Relaxed surfaces of NbS2 (R3m)

Miller indices refer to the conventional cell with roughly a = 3.4 Å, c = 19.1 Å. A slab's termination, or an adsorbate's site, needn't be the most stable one. Unless it was free, the lattice is the bulk crystal's, which may come from another functional.

A (0001) slab (8 Nb and 16 S atoms), relaxed in r2SCAN+D4 with the first 8 atoms held:
24
Lattice="3.3393 0 0 0 11.5935 0 0 0 24.0879" pbc="T T F"
S 1.67 2.889 10.516
S 0 5.788 10.504
S 1.67 8.686 10.516
S 0 11.585 10.504
S 0 1.911 13.572
S 1.67 4.811 13.585
S 0 7.708 13.572
S 1.67 10.607 13.585
S 1.67 2.889 7.388
S 0 5.789 7.401
S 1.67 8.686 7.388
S 0 11.585 7.401
Nb 0 1.919 8.953
Nb 1.67 4.805 8.954
Nb 0 7.715 8.953
Nb 1.67 10.601 8.954
Nb 1.67 0.941 15.134
Nb 0 3.827 15.133
Nb 1.67 6.738 15.134
Nb 0 9.624 15.133
S 0 1.911 16.7
S 1.67 4.81 16.688
S 0 7.708 16.7
S 1.67 10.607 16.688

A (11-20) slab (28 Nb and 56 S atoms, net moment 2 μB), relaxed in r2SCAN+D4:
84
Lattice="11.5935 0 0 -1.9568 12.3647 0 0 0 26.4677" pbc="T T F"
S 0.851 4.483 7.48
S 6.647 4.483 7.48
S 0.878 7.891 7.472
S 6.674 7.891 7.472
Nb -0.675 6.201 7.614
Nb 5.121 6.201 7.614
S 3.766 4.645 8.992
S 9.562 4.645 8.992
Nb 1.807 6.184 9.048
Nb 7.603 6.184 9.048
S 3.762 7.731 8.994
S 9.558 7.731 8.994
S 1.896 1.678 9.167
S 7.692 1.678 9.167
S -0.082 10.652 9.191
S 5.714 10.652 9.191
Nb -1.617 12.358 9.276
Nb 4.18 12.358 9.276
S 4.785 1.539 10.653
S 10.582 1.539 10.653
Nb -0.969 6.186 10.685
Nb 4.828 6.186 10.685
S 2.827 10.813 10.665
S 8.623 10.813 10.665
Nb 0.873 12.359 10.717
Nb 6.669 12.359 10.717
S 0.93 4.632 10.757
S 6.726 4.632 10.757
S 0.934 7.732 10.761
S 6.731 7.732 10.761
Nb 0.055 0.002 12.329
Nb 5.852 0.002 12.329
S 1.963 1.539 12.447
S 7.759 1.539 12.447
S 3.848 4.632 12.371
S 9.645 4.632 12.371
Nb 1.919 6.182 12.418
Nb 7.716 6.182 12.418
S 3.845 7.73 12.372
S 9.642 7.73 12.372
S 0.002 10.821 12.452
S 5.798 10.821 12.452
S 4.86 1.539 14.016
S 10.657 1.539 14.016
Nb -0.968 6.183 14.043
Nb 4.828 6.183 14.043
S 2.9 10.822 14.012
S 8.696 10.822 14.012
Nb 2.953 0.002 14.135
Nb 8.75 0.002 14.135
S 0.951 4.628 14.099
S 6.748 4.628 14.099
S 0.95 7.735 14.096
S 6.746 7.735 14.096
S 3.828 4.641 15.708
S 9.625 4.641 15.708
S 3.832 7.727 15.703
S 9.629 7.727 15.703
Nb 3.771 12.36 15.747
Nb 9.568 12.36 15.747
S 1.887 1.54 15.81
S 7.683 1.54 15.81
Nb 1.921 6.188 15.787
Nb 7.718 6.188 15.787
S -0.072 10.814 15.8
S 5.725 10.814 15.8
Nb 1.282 12.359 17.187
Nb 7.079 12.359 17.187
S 4.794 1.679 17.296
S 10.591 1.679 17.296
S 2.817 10.653 17.273
S 8.613 10.653 17.273
Nb 4.705 6.186 17.422
Nb 10.502 6.186 17.422
S 0.869 4.645 17.479
S 6.665 4.645 17.479
S 0.865 7.735 17.475
S 6.662 7.735 17.475
Nb 2.219 6.204 18.855
Nb 8.016 6.204 18.855
S 3.749 4.486 18.985
S 9.546 4.486 18.985
S 3.776 7.892 18.993
S 9.573 7.892 18.993

A (1 0 -1 10) slab (28 Nb and 56 S atoms), relaxed in r2SCAN+D4 with the first 36 atoms held:
84
Lattice="13.3796 0 0 -6.6819 11.4513 0 0 0 25.2218" pbc="T T F"
S 0.029 7.244 10.524
S 6.719 7.244 10.524
S -3.315 7.252 10.514
S 3.375 7.252 10.514
Nb -1.641 5.599 11.309
Nb 1.715 5.604 11.312
Nb 5.049 5.599 11.309
Nb 8.405 5.604 11.312
S -1.648 3.128 11.583
S 1.697 3.135 11.573
S 5.042 3.128 11.583
S 8.387 3.135 11.573
S -4.982 9.687 12.077
S -1.638 9.68 12.087
S 1.708 9.687 12.077
S 5.052 9.68 12.087
Nb -3.308 8.034 12.871
Nb 0.048 8.04 12.874
Nb 3.382 8.034 12.871
Nb 6.738 8.04 12.874
S 0.03 5.57 13.135
S 3.375 5.564 13.145
S 6.72 5.57 13.135
S 10.065 5.564 13.145
S 0.033 0.671 13.639
S 3.377 0.664 13.649
S 6.723 0.671 13.639
S 10.067 0.664 13.649
Nb -4.975 10.47 14.433
Nb -1.619 10.476 14.436
Nb 1.715 10.47 14.433
Nb 5.071 10.476 14.436
S -1.637 8.006 14.698
S 1.708 8 14.707
S 5.053 8.006 14.698
S 8.398 8 14.707
S 0.028 10.569 7.348
S 6.718 10.569 7.348
S 0.025 2.309 7.408
S 3.369 2.309 7.414
S 6.715 2.309 7.408
S 10.059 2.308 7.414
S -3.316 10.571 7.352
S 3.373 10.57 7.353
Nb 1.689 0.613 8.224
Nb 5.039 0.614 8.225
Nb 8.378 0.612 8.224
Nb 11.729 0.614 8.225
S -1.646 4.798 8.948
S 5.043 4.799 8.948
S 1.697 4.799 8.954
S 8.387 4.799 8.954
Nb 0.035 3.155 9.752
Nb 3.375 3.164 9.757
Nb 6.724 3.155 9.752
Nb 10.064 3.164 9.757
S 0.026 0.689 10.095
S 3.37 0.695 10.093
S 6.716 0.689 10.095
S 10.06 0.695 10.093
S -1.638 3.098 15.159
S 1.711 3.092 15.152
S 5.052 3.098 15.159
S 8.401 3.093 15.151
Nb 0.027 1.364 15.969
Nb 3.393 1.365 15.975
Nb 6.717 1.364 15.969
Nb 10.083 1.365 15.975
S -3.297 10.375 16.254
S 0.052 10.38 16.259
S 3.392 10.375 16.254
S 6.742 10.379 16.259
Nb 1.697 3.647 17.385
Nb 8.389 3.647 17.384
Nb -1.63 3.687 17.399
Nb 5.06 3.689 17.399
S 1.71 1.383 17.889
S 5.054 1.402 17.886
S 8.4 1.384 17.889
S 11.744 1.4 17.887
S 0.045 5.065 18.207
S 3.368 5.05 18.198
S 6.736 5.066 18.207
S 10.059 5.051 18.197

A (01-18) slab (24 Nb and 48 S atoms), relaxed in r2SCAN+D4 with the first 24 atoms held:
72
Lattice="10.4343 0 0 -4.2565 12.6845 0 0 0 24.4536" pbc="T T F"
S 2.746 0.929 11.017
Nb 5.091 1.736 11.014
S 1.675 4.098 11.007
Nb 4.026 4.895 11.018
S 0.618 7.271 11.017
Nb 2.963 8.078 11.014
S -0.454 10.441 11.007
Nb 1.898 11.237 11.018
S 7.256 0.685 11.629
S 6.198 3.858 11.638
S 5.127 7.027 11.629
S 4.07 10.2 11.638
S 0.074 1.79 12.825
Nb 2.42 2.598 12.822
S -0.997 4.96 12.815
Nb 1.355 5.757 12.827
S -2.054 8.133 12.825
Nb 0.291 8.94 12.822
S -3.125 11.302 12.815
Nb -0.774 12.099 12.827
S 4.584 1.546 13.438
S 3.527 4.72 13.447
S 2.456 7.888 13.438
S 1.398 11.062 13.447
S 0.513 1.913 6.66
S -0.531 5.113 6.665
S -1.617 8.255 6.659
S -2.659 11.455 6.665
S 7.003 2.369 7.334
S 5.925 5.535 7.335
S 4.874 8.712 7.334
S 3.797 11.878 7.334
Nb 9.204 3.113 7.601
Nb 8.112 6.254 7.621
Nb 7.075 9.455 7.6
Nb 5.985 12.597 7.621
S 5.351 0.051 9.216
Nb 7.677 0.842 9.239
S 4.289 3.229 9.211
Nb 6.62 3.992 9.246
S 3.223 6.394 9.216
Nb 5.549 7.185 9.239
S 2.16 9.572 9.211
Nb 4.491 10.337 9.246
S 8.855 2.986 9.887
S 7.784 6.162 9.897
S 6.726 9.329 9.887
S 5.656 12.505 9.897
Nb 0.805 0.281 14.633
S 7.824 2.656 14.555
Nb -0.249 3.453 14.626
S 6.753 5.826 14.554
Nb -1.323 6.623 14.633
S 5.696 8.998 14.555
Nb -2.378 9.796 14.626
S 4.625 12.168 14.554
S 1.905 2.405 15.253
S 0.842 5.579 15.261
S -0.224 8.747 15.253
S -1.286 11.921 15.261
Nb 8.466 1.1 16.422
Nb 7.401 4.277 16.42
Nb 6.338 7.442 16.422
Nb 5.273 10.619 16.42
S -0.821 3.256 17.047
S -2.949 9.598 17.047
S 0.243 0.086 17.054
S -1.885 6.428 17.054
S 6.611 2.246 17.445
S 5.544 5.415 17.447
S 4.483 8.588 17.445
S 3.416 11.757 17.447
